Relaxed structures from a DFT study of CH3CH2CHC adsorbed on Rh(111)

They can include metastable forms and reference structures, such as a clean host or a free molecule. Learned potentials proposed many of the starting structures, and made any amorphous part.

A slab (C4H6Rh64), relaxed in rev-vdW-DF2 with the first 32 atoms held:
74
Lattice="10.7803 0 0 -5.3901 9.336 0 0 0 25" pbc="T T F"
Rh 0 1.556 6
Rh 2.695 1.556 6
Rh 5.39 1.556 6
Rh 8.085 1.556 6
Rh -1.347 3.89 6
Rh 1.347 3.89 6
Rh 4.043 3.89 6
Rh 6.738 3.89 6
Rh -2.695 6.224 6
Rh 0 6.224 6
Rh 2.695 6.224 6
Rh 5.39 6.224 6
Rh -4.043 8.558 6
Rh -1.348 8.558 6
Rh 1.348 8.558 6
Rh 4.043 8.558 6
Rh 1.347 0.778 8.2
Rh 4.043 0.778 8.2
Rh 6.738 0.778 8.2
Rh 9.433 0.778 8.2
Rh 0 3.112 8.2
Rh 2.695 3.112 8.2
Rh 5.39 3.112 8.2
Rh 8.085 3.112 8.2
Rh -1.347 5.446 8.2
Rh 1.347 5.446 8.2
Rh 4.043 5.446 8.2
Rh 6.738 5.446 8.2
Rh -2.695 7.78 8.2
Rh 0 7.78 8.2
Rh 2.695 7.78 8.2
Rh 5.39 7.78 8.2
Rh 2.695 0 10.361
Rh 10.771 0.001 10.36
Rh 1.342 2.343 10.362
Rh 4.038 2.339 10.372
Rh 6.734 2.333 10.366
Rh 9.426 2.338 10.366
Rh -2.697 4.672 10.365
Rh 0.004 4.681 10.373
Rh 2.69 4.679 10.376
Rh 5.385 4.671 10.364
Rh -1.347 7.011 10.363
Rh 1.336 7.009 10.359
Rh 4.032 7.001 10.376
Rh 6.732 7.004 10.371
Rh -0.007 9.331 10.363
Rh 2.686 9.326 10.375
Rh -0.008 1.559 12.528
Rh 2.685 1.56 12.53
Rh 5.39 1.554 12.54
Rh 8.077 1.559 12.537
Rh -1.357 3.893 12.535
Rh 1.342 3.86 12.524
Rh 4.051 3.875 12.541
Rh 6.737 3.89 12.53
Rh -2.697 6.225 12.54
Rh 5.409 6.227 12.537
Rh -4.053 8.564 12.53
Rh -1.395 8.585 12.527
Rh 4.068 8.575 12.523
Rh -0.055 6.208 12.621
Rh 2.751 6.196 12.612
Rh 1.335 8.603 12.628
C 1.304 7.011 13.796
C 2.189 6.515 14.772
H 3.727 4.151 15.052
H 1.246 4.61 15.073
H 2.894 7.237 15.209
C 1.95 5.281 15.602
C 3.234 4.539 15.965
H 3.954 5.201 16.47
H 1.435 5.6 16.529
H 3.024 3.683 16.622

A slab (C4H6Rh64), relaxed in rev-vdW-DF2 with the first 32 atoms held:
74
Lattice="10.7803 0 0 -5.3901 9.336 0 0 0 25" pbc="T T F"
Rh 0 1.556 6
Rh 2.695 1.556 6
Rh 5.39 1.556 6
Rh 8.085 1.556 6
Rh -1.347 3.89 6
Rh 1.347 3.89 6
Rh 4.043 3.89 6
Rh 6.738 3.89 6
Rh -2.695 6.224 6
Rh 0 6.224 6
Rh 2.695 6.224 6
Rh 5.39 6.224 6
Rh -4.043 8.558 6
Rh -1.348 8.558 6
Rh 1.348 8.558 6
Rh 4.043 8.558 6
Rh 1.347 0.778 8.2
Rh 4.043 0.778 8.2
Rh 6.738 0.778 8.2
Rh 9.433 0.778 8.2
Rh 0 3.112 8.2
Rh 2.695 3.112 8.2
Rh 5.39 3.112 8.2
Rh 8.085 3.112 8.2
Rh -1.347 5.446 8.2
Rh 1.347 5.446 8.2
Rh 4.043 5.446 8.2
Rh 6.738 5.446 8.2
Rh -2.695 7.78 8.2
Rh 0 7.78 8.2
Rh 2.695 7.78 8.2
Rh 5.39 7.78 8.2
Rh 0.003 -0.001 10.379
Rh 2.694 0.007 10.359
Rh 5.383 0.009 10.359
Rh 8.081 0.001 10.371
Rh -1.347 2.333 10.36
Rh 1.347 2.325 10.369
Rh 4.043 2.328 10.367
Rh 6.729 2.335 10.362
Rh -2.701 4.678 10.364
Rh -0.006 4.671 10.372
Rh 2.69 4.667 10.366
Rh 5.382 4.674 10.367
Rh -4.045 7.014 10.382
Rh -1.359 7.015 10.367
Rh 1.34 7.006 10.364
Rh 4.038 7.005 10.364
Rh -0.046 1.579 12.525
Rh 5.417 1.578 12.529
Rh 8.075 1.562 12.53
Rh -1.355 3.894 12.53
Rh 1.343 3.892 12.537
Rh 4.029 3.888 12.539
Rh 6.73 3.893 12.528
Rh -2.703 6.192 12.53
Rh -0.005 6.225 12.537
Rh 2.684 6.224 12.529
Rh 5.367 6.213 12.533
Rh 1.338 8.562 12.542
Rh 4.015 8.556 12.536
Rh 2.686 1.603 12.627
Rh -4.103 8.536 12.612
Rh -1.298 8.536 12.615
C 2.744 0.011 13.791
C -3.53 8.833 14.761
H -2.673 6.871 14.96
H 1.165 0.209 15.226
C -3.239 7.598 15.577
H 6.59 7.115 15.852
H -1.455 8.379 16.555
C -2.426 7.942 16.832
H -2.242 7.039 17.43
H -2.959 8.668 17.463

A slab (C4H6Rh64), relaxed in rev-vdW-DF2 with the first 32 atoms held:
74
Lattice="10.7803 0 0 -5.3901 9.336 0 0 0 25" pbc="T T F"
Rh 0 1.556 6
Rh 2.695 1.556 6
Rh 5.39 1.556 6
Rh 8.085 1.556 6
Rh -1.347 3.89 6
Rh 1.347 3.89 6
Rh 4.043 3.89 6
Rh 6.738 3.89 6
Rh -2.695 6.224 6
Rh 0 6.224 6
Rh 2.695 6.224 6
Rh 5.39 6.224 6
Rh -4.043 8.558 6
Rh -1.348 8.558 6
Rh 1.348 8.558 6
Rh 4.043 8.558 6
Rh 1.347 0.778 8.2
Rh 4.043 0.778 8.2
Rh 6.738 0.778 8.2
Rh 9.433 0.778 8.2
Rh 0 3.112 8.2
Rh 2.695 3.112 8.2
Rh 5.39 3.112 8.2
Rh 8.085 3.112 8.2
Rh -1.347 5.446 8.2
Rh 1.347 5.446 8.2
Rh 4.043 5.446 8.2
Rh 6.738 5.446 8.2
Rh -2.695 7.78 8.2
Rh 0 7.78 8.2
Rh 2.695 7.78 8.2
Rh 5.39 7.78 8.2
Rh 2.695 0.006 10.363
Rh 5.395 0.001 10.373
Rh 8.077 0.005 10.369
Rh 10.772 0.007 10.366
Rh -1.351 2.34 10.357
Rh 1.343 2.34 10.367
Rh 4.042 2.334 10.386
Rh 6.737 2.328 10.372
Rh -0.006 4.672 10.366
Rh 2.688 4.669 10.368
Rh 5.386 4.664 10.365
Rh 8.077 4.666 10.366
Rh -1.349 7.011 10.366
Rh 1.341 7.002 10.358
Rh 4.033 7.006 10.366
Rh 6.731 7.006 10.361
Rh -0.027 1.564 12.534
Rh 2.662 1.563 12.533
Rh -1.366 3.887 12.527
Rh 1.328 3.902 12.534
Rh 4.019 3.912 12.536
Rh 6.728 3.931 12.531
Rh -2.7 6.226 12.528
Rh -0.007 6.245 12.528
Rh 2.674 6.247 12.534
Rh 5.381 6.228 12.527
Rh -1.394 8.548 12.53
Rh 4.076 8.538 12.538
Rh -4.05 8.564 12.527
Rh 5.309 1.597 12.639
Rh 8.106 1.557 12.632
Rh 1.353 8.549 12.639
C 6.759 0.782 13.842
C 5.87 1.29 14.803
H 6.814 3.199 15.077
H 4.329 3.656 15.077
H 5.156 0.58 15.246
C 6.115 2.534 15.619
C 4.834 3.278 15.987
H 6.64 2.224 16.544
H 4.121 2.622 16.509
H 5.051 4.141 16.632

A slab (C4H6Rh64), relaxed in rev-vdW-DF2 with the first 32 atoms held:
74
Lattice="10.7803 0 0 -5.3901 9.336 0 0 0 25" pbc="T T F"
Rh 0 1.556 6
Rh 2.695 1.556 6
Rh 5.39 1.556 6
Rh 8.085 1.556 6
Rh -1.347 3.89 6
Rh 1.347 3.89 6
Rh 4.043 3.89 6
Rh 6.738 3.89 6
Rh -2.695 6.224 6
Rh 0 6.224 6
Rh 2.695 6.224 6
Rh 5.39 6.224 6
Rh -4.043 8.558 6
Rh -1.348 8.558 6
Rh 1.348 8.558 6
Rh 4.043 8.558 6
Rh 1.347 0.778 8.2
Rh 4.043 0.778 8.2
Rh 6.738 0.778 8.2
Rh 9.433 0.778 8.2
Rh 0 3.112 8.2
Rh 2.695 3.112 8.2
Rh 5.39 3.112 8.2
Rh 8.085 3.112 8.2
Rh -1.347 5.446 8.2
Rh 1.347 5.446 8.2
Rh 4.043 5.446 8.2
Rh 6.738 5.446 8.2
Rh -2.695 7.78 8.2
Rh 0 7.78 8.2
Rh 2.695 7.78 8.2
Rh 5.39 7.78 8.2
Rh 5.389 0.007 10.358
Rh 8.076 0.008 10.362
Rh 10.777 0.002 10.371
Rh 1.35 2.332 10.363
Rh 4.042 2.325 10.368
Rh 6.739 2.328 10.365
Rh 9.424 2.335 10.362
Rh -0.005 4.676 10.36
Rh 2.689 4.672 10.372
Rh 5.385 4.667 10.366
Rh 8.077 4.674 10.367
Rh -1.35 7.012 10.382
Rh 1.336 7.015 10.368
Rh 4.034 7.006 10.364
Rh 6.734 7.005 10.364
Rh -2.69 9.334 10.379
Rh -0.012 1.562 12.53
Rh 2.649 1.581 12.53
Rh 8.112 1.58 12.528
Rh -1.353 3.895 12.529
Rh 1.338 3.898 12.53
Rh 4.037 3.897 12.536
Rh 6.725 3.891 12.54
Rh -2.716 6.215 12.535
Rh -0.009 6.193 12.524
Rh 2.686 6.229 12.538
Rh 5.378 6.226 12.53
Rh -4.073 8.555 12.534
Rh 4.028 8.563 12.542
Rh 5.384 1.615 12.614
Rh -1.407 8.533 12.612
Rh 1.385 8.54 12.627
C 5.422 0.039 13.791
C -0.865 8.884 14.761
H 3.264 1.28 14.953
H -0.611 7.923 15.229
C 3.616 0.433 15.576
H -2.668 9.194 15.87
H 5.198 1.596 16.518
C 4.338 0.979 16.815
H 3.657 1.598 17.416
H 4.708 0.161 17.451

A slab (C4H6Rh64), relaxed in rev-vdW-DF2 with the first 32 atoms held:
74
Lattice="10.7803 0 0 -5.3901 9.336 0 0 0 25" pbc="T T F"
Rh 0 1.556 6
Rh 2.695 1.556 6
Rh 5.39 1.556 6
Rh 8.085 1.556 6
Rh -1.347 3.89 6
Rh 1.347 3.89 6
Rh 4.043 3.89 6
Rh 6.738 3.89 6
Rh -2.695 6.224 6
Rh 0 6.224 6
Rh 2.695 6.224 6
Rh 5.39 6.224 6
Rh -4.043 8.558 6
Rh -1.348 8.558 6
Rh 1.348 8.558 6
Rh 4.043 8.558 6
Rh 1.347 0.778 8.2
Rh 4.043 0.778 8.2
Rh 6.738 0.778 8.2
Rh 9.433 0.778 8.2
Rh 0 3.112 8.2
Rh 2.695 3.112 8.2
Rh 5.39 3.112 8.2
Rh 8.085 3.112 8.2
Rh -1.347 5.446 8.2
Rh 1.347 5.446 8.2
Rh 4.043 5.446 8.2
Rh 6.738 5.446 8.2
Rh -2.695 7.78 8.2
Rh 0 7.78 8.2
Rh 2.695 7.78 8.2
Rh 5.39 7.78 8.2
Rh 2.691 0.001 10.37
Rh 8.083 0.006 10.36
Rh 10.77 0.007 10.363
Rh 1.339 2.335 10.361
Rh 4.042 2.333 10.357
Rh 6.737 2.325 10.366
Rh 9.434 2.329 10.364
Rh -0.008 4.676 10.366
Rh 2.689 4.68 10.365
Rh 5.384 4.673 10.37
Rh 8.08 4.668 10.365
Rh -1.352 7.005 10.363
Rh 1.345 7.014 10.386
Rh 4.032 7.017 10.37
Rh 6.73 7.007 10.362
Rh 0.004 9.334 10.381
Rh 0.026 1.578 12.527
Rh 2.684 1.562 12.529
Rh 5.342 1.581 12.522
Rh -1.361 3.89 12.539
Rh 1.337 3.89 12.525
Rh 4.036 3.892 12.525
Rh 6.732 3.894 12.535
Rh -2.706 6.225 12.529
Rh -0.025 6.217 12.531
Rh 2.689 6.191 12.538
Rh 5.391 6.226 12.532
Rh -4.056 8.562 12.541
Rh -1.378 8.557 12.537
Rh 8.078 1.608 12.615
Rh 1.285 8.543 12.628
Rh 4.081 8.543 12.631
C 8.124 0.027 13.806
H 2.509 6.14 14.7
C 1.796 8.994 14.792
H 6.496 0.457 15.098
H 3.887 7.101 15.338
C 2.867 6.757 15.562
C 1.915 7.907 15.834
H 0.9 7.524 16.036
H 2.907 6.065 16.416
H 2.225 8.416 16.767
